Relaxed crystal structures

Sc3IrO7 (C2221), relaxed in r2SCAN+rVV10:
{"group": "C222_1", "cell": {"a": 7.12, "b": 9.919, "c": 6.944}, "sites": [["Sc", "4a", 0.0302, 0, 0], ["Sc", "8c", 0.2327, 0.265, 0.7542], ["Ir", "4a", 0.5014, 0, 0], ["O", "4b", 0, 0.1322, 0.25], ["O", "4b", 0, 0.5853, 0.25], ["O", "4b", 0, 0.861, 0.25], ["O", "8c", 0.1967, 0.3701, 0.0347], ["O", "8c", 0.2106, 0.3754, 0.4723]]}

Mo2SiO8 (C2221), relaxed in r2SCAN+rVV10:
{"group": "C222_1", "cell": {"a": 7.151, "b": 19.621, "c": 5.021}, "sites": [["Si", "4a", 0.3754, 0, 0], ["O", "4a", 0.9278, 0, 0], ["Mo", "4b", 0, 0.0686, 0.25], ["Mo", "4b", 0, 0.8034, 0.25], ["O", "4b", 0, 0.4759, 0.25], ["O", "8c", 0.2404, 0.0626, 0.0908], ["O", "8c", 0.0853, 0.137, 0.4849], ["O", "8c", 0.1683, 0.247, 0.8788]]}

ReSbSiO8 (C2221), relaxed in r2SCAN+rVV10:
{"group": "C222_1", "cell": {"a": 7.058, "b": 19.839, "c": 5.059}, "sites": [["Si", "4a", 0.3706, 0, 0], ["O", "4a", 0.8839, 0, 0], ["Sb", "4b", 0, 0.0603, 0.25], ["Re", "4b", 0, 0.8132, 0.25], ["O", "4b", 0, 0.4809, 0.25], ["O", "8c", 0.2367, 0.0663, 0.0563], ["O", "8c", 0.0944, 0.1379, 0.4869], ["O", "8c", 0.1745, 0.2366, 0.8676]]}

CrSiTeO8 (C2221), relaxed in r2SCAN+rVV10:
{"group": "C222_1", "cell": {"a": 7.134, "b": 19.078, "c": 4.88}, "sites": [["Si", "4a", 0.3694, 0, 0], ["O", "4a", 0.8987, 0, 0], ["Te", "4b", 0, 0.0689, 0.25], ["Cr", "4b", 0, 0.8088, 0.25], ["O", "4b", 0, 0.4762, 0.25], ["O", "8c", 0.2371, 0.0678, 0.0703], ["O", "8c", 0.0967, 0.1381, 0.4929], ["O", "8c", 0.1599, 0.2383, 0.866]]}

MnSbSiO8 (C2221), relaxed in r2SCAN+rVV10:
{"group": "C222_1", "cell": {"a": 7.13, "b": 18.699, "c": 4.956}, "sites": [["Si", "4a", 0.3695, 0, 0], ["O", "4a", 0.8853, 0, 0], ["Sb", "4b", 0, 0.0651, 0.25], ["Mn", "4b", 0, 0.8049, 0.25], ["O", "4b", 0, 0.4776, 0.25], ["O", "8c", 0.2383, 0.0704, 0.0633], ["O", "8c", 0.0887, 0.1459, 0.5047], ["O", "8c", 0.1604, 0.2429, 0.8622]]}

CrWSiO8 (C2221), relaxed in r2SCAN+rVV10:
{"group": "C222_1", "cell": {"a": 7.2, "b": 18.883, "c": 4.985}, "sites": [["Si", "4a", 0.3753, 0, 0], ["O", "4a", 0.9263, 0, 0], ["W", "4b", 0, 0.0714, 0.25], ["Cr", "4b", 0, 0.8017, 0.25], ["O", "4b", 0, 0.4742, 0.25], ["O", "8c", 0.2407, 0.0646, 0.0954], ["O", "8c", 0.0749, 0.1427, 0.4935], ["O", "8c", 0.1628, 0.246, 0.8503]]}

CrVSbO8 (C2221), relaxed in r2SCAN+rVV10:
{"group": "C222_1", "cell": {"a": 7.954, "b": 17.47, "c": 5.037}, "sites": [["V", "4a", 0.3638, 0, 0], ["O", "4a", 0.9163, 0, 0], ["Sb", "4b", 0, 0.0755, 0.25], ["Cr", "4b", 0, 0.7892, 0.25], ["O", "4b", 0, 0.4676, 0.25], ["O", "8c", 0.2401, 0.072, 0.0944], ["O", "8c", 0.0748, 0.1523, 0.4986], ["O", "8c", 0.148, 0.2626, 0.8488]]}

CrGeTeO8 (C2221), relaxed in r2SCAN+rVV10:
{"group": "C222_1", "cell": {"a": 7.477, "b": 18.588, "c": 4.917}, "sites": [["Ge", "4a", 0.3645, 0, 0], ["O", "4a", 0.9073, 0, 0], ["Te", "4b", 0, 0.0719, 0.25], ["Cr", "4b", 0, 0.8024, 0.25], ["O", "4b", 0, 0.4639, 0.25], ["O", "8c", 0.2298, 0.0741, 0.0832], ["O", "8c", 0.0893, 0.1425, 0.4949], ["O", "8c", 0.1536, 0.2459, 0.8617]]}

TcBTeO8 (C2221), relaxed in r2SCAN+rVV10:
{"group": "C222_1", "cell": {"a": 6.323, "b": 20.632, "c": 4.822}, "sites": [["B", "4a", 0.3982, 0, 0], ["O", "4a", 0.8661, 0, 0], ["Te", "4b", 0, 0.0574, 0.25], ["Tc", "4b", 0, 0.8219, 0.25], ["O", "4b", 0, 0.4876, 0.25], ["O", "8c", 0.2424, 0.0623, 0.0318], ["O", "8c", 0.1213, 0.1321, 0.4823], ["O", "8c", 0.1855, 0.2251, 0.8905]]}

RuReSiO8 (C2221), relaxed in r2SCAN+rVV10:
{"group": "C222_1", "cell": {"a": 7.111, "b": 19.68, "c": 4.984}, "sites": [["Si", "4a", 0.3704, 0, 0], ["O", "4a", 0.9047, 0, 0], ["Ru", "4b", 0, 0.0616, 0.25], ["Re", "4b", 0, 0.8126, 0.25], ["O", "4b", 0, 0.4788, 0.25], ["O", "8c", 0.2353, 0.0649, 0.0677], ["O", "8c", 0.0981, 0.1361, 0.4937], ["O", "8c", 0.1714, 0.2371, 0.8795]]}

CrSiTeO8 (C2221), relaxed in r2SCANh:
{"group": "C222_1", "cell": {"a": 7.131, "b": 20.045, "c": 4.882}, "sites": [["Si", "4a", 0.3696, 0, 0], ["O", "4a", 0.9018, 0, 0], ["Te", "4b", 0, 0.0655, 0.25], ["Cr", "4b", 0, 0.818, 0.25], ["O", "4b", 0, 0.4776, 0.25], ["O", "8c", 0.2369, 0.064, 0.0736], ["O", "8c", 0.0936, 0.1314, 0.4919], ["O", "8c", 0.16, 0.2265, 0.861]]}

CrSiTeO8 (C2221), relaxed in r2SCAN:
{"group": "C222_1", "cell": {"a": 7.147, "b": 19.936, "c": 4.896}, "sites": [["Si", "4a", 0.3697, 0, 0], ["O", "4a", 0.8996, 0, 0], ["Te", "4b", 0, 0.0661, 0.25], ["Cr", "4b", 0, 0.8165, 0.25], ["O", "4b", 0, 0.4775, 0.25], ["O", "8c", 0.2373, 0.0647, 0.0719], ["O", "8c", 0.0951, 0.1326, 0.4921], ["O", "8c", 0.1605, 0.2285, 0.8626]]}

CrSiTeO8 (P-1), relaxed in r2SCAN+rVV10:
{"group": "P-1", "cell": {"a": 5.215, "b": 6.267, "c": 9.245, "alpha": 96.11, "beta": 91.45, "gamma": 91.24}, "sites": [["Te", "2i", 0.2423, 0.2778, 0.1682], ["Si", "2i", 0.7216, 0.2339, 0.9343], ["Cr", "2i", 0.7663, 0.195, 0.3776], ["O", "2i", 0.0686, 0.3061, 0.3489], ["O", "2i", 0.5441, 0.3417, 0.2859], ["O", "2i", 0.4294, 0.2614, 0.9922], ["O", "2i", 0.9207, 0.2147, 0.069], ["O", "2i", 0.807, 0.427, 0.8421], ["O", "2i", 0.7257, 0.0194, 0.8199], ["O", "2i", 0.7195, 0.2182, 0.5444], ["O", "2i", 0.755, -0.0481, 0.3187]]}

CrSiTeO8 (P21/c), relaxed in r2SCAN+rVV10:
{"group": "P2_1/c", "cell": {"a": 7.148, "b": 4.902, "c": 18.392, "beta": 107.87}, "sites": [["Si", "4e", 0.3725, 0.3527, 0.7498], ["Te", "4e", 0.0662, 0.6212, 0.8239], ["Cr", "4e", 0.2399, 0.158, 0.9536], ["O", "4e", 0.9227, 0.3165, 0.7658], ["O", "4e", 0.4907, 0.5887, 0.7219], ["O", "4e", 0.307, 0.4555, 0.823], ["O", "4e", 0.8216, 0.7774, 0.822], ["O", "4e", 0.2115, 0.9131, 0.8825], ["O", "4e", 0.0732, 0.4266, 0.9146], ["O", "4e", 0.4567, 0.261, 0.9763], ["O", "4e", 0.1959, 0.0521, 1.0265]]}
